Relaxed structures: R-3m Sr2NBr(0001) on P63/mmc InSe(0001)

2 cells of Sr2NBr(0001) on 2 of InSe(0001), with [11-20] along [11-20]; the film is strained by +2.6% and +2.6% in the plane and −1.5% along its normal. The learned potential PET-MAD placed the film on the substrate, for up to three pairs of terminations. DFT then relaxed up to 6 Å on each side of the interface, with the rest of the substrate held and the rest of the film rigid, and the same atoms of each slab alone.

The interface (6 Br, 12 In, 6 N, 12 Se and 12 Sr atoms), relaxed in r2SCAN+rVV10:
48
Lattice="4.0256 0 0 0 6.9726 0 0 0 60.48" pbc="T T F"
Se 0.006 2.33 7.109
Se 2.019 5.816 7.109
In 2.019 1.17 8.379
In 0.006 4.656 8.379
In 2.013 1.162 11.177
In 0 4.648 11.177
Se 0 2.324 12.444
Se 2.013 5.81 12.444
Se 2.013 1.162 15.573
Se 0 4.648 15.573
In 0 2.324 16.841
In 2.013 5.81 16.841
In 0 2.324 19.632
In 2.013 5.81 19.632
Se 2.013 1.162 20.899
Se 0 4.648 20.899
Se 0 2.324 24.028
Se 2.013 5.81 24.028
In 2.013 1.166 25.283
In 0 4.648 25.302
In 2.011 1.165 28.057
In 4.024 4.652 28.093
Se 4.024 2.309 29.344
Se 2.011 5.83 29.327
Br 0.001 4.736 32.264
Sr 2.014 5.875 34.284
Sr 0.001 2.516 34.362
N 0 0.157 35.615
N 2.014 3.605 35.656
Sr 2.014 1.279 36.922
Sr 0.001 4.8 36.949
Br 0.001 2.459 39.201
Br 2.014 5.946 39.201
Sr 0.001 0.135 41.476
Sr 2.014 3.622 41.476
N 2.014 1.297 42.788
N 0.001 4.784 42.788
Sr 0.001 2.459 44.101
Sr 2.014 5.946 44.101
Br 0.001 0.135 46.376
Br 2.014 3.622 46.376
Sr 0.002 4.762 48.642
Sr 2.015 1.317 48.672
N 2.012 5.957 49.921
N 4.023 2.429 49.98
Sr 0.003 0.067 51.227
Sr 2.016 3.7 51.334
Br 0.001 4.843 53.375

The strained slab of R-3m Sr2NBr(0001) alone (6 Br, 6 N and 12 Sr atoms), relaxed in r2SCAN+rVV10:
24
Lattice="4.0256 0 0 0 6.9726 0 0 0 34.56" pbc="T T F"
Br 4.024 4.724 6.694
Sr 2.011 5.863 8.736
Sr 0.005 2.526 8.84
N 0.002 0.162 10.091
N 2.011 3.608 10.145
Sr 2.014 1.273 11.397
Sr 0.001 4.803 11.427
Br 0.002 2.457 13.692
Br 2.015 5.943 13.692
Sr 0.002 0.133 15.967
Sr 2.015 3.619 15.967
N 2.015 1.295 17.28
N 0.002 4.781 17.28
Sr 0.002 2.457 18.593
Sr 2.015 5.943 18.593
Br 0.002 0.133 20.867
Br 2.015 3.619 20.867
Sr 0.003 4.759 23.134
Sr 2.016 1.314 23.164
N 2.014 5.954 24.412
N 4.024 2.426 24.471
Sr 0.004 0.064 25.718
Sr 2.017 3.698 25.825
Br 0.002 4.84 27.866
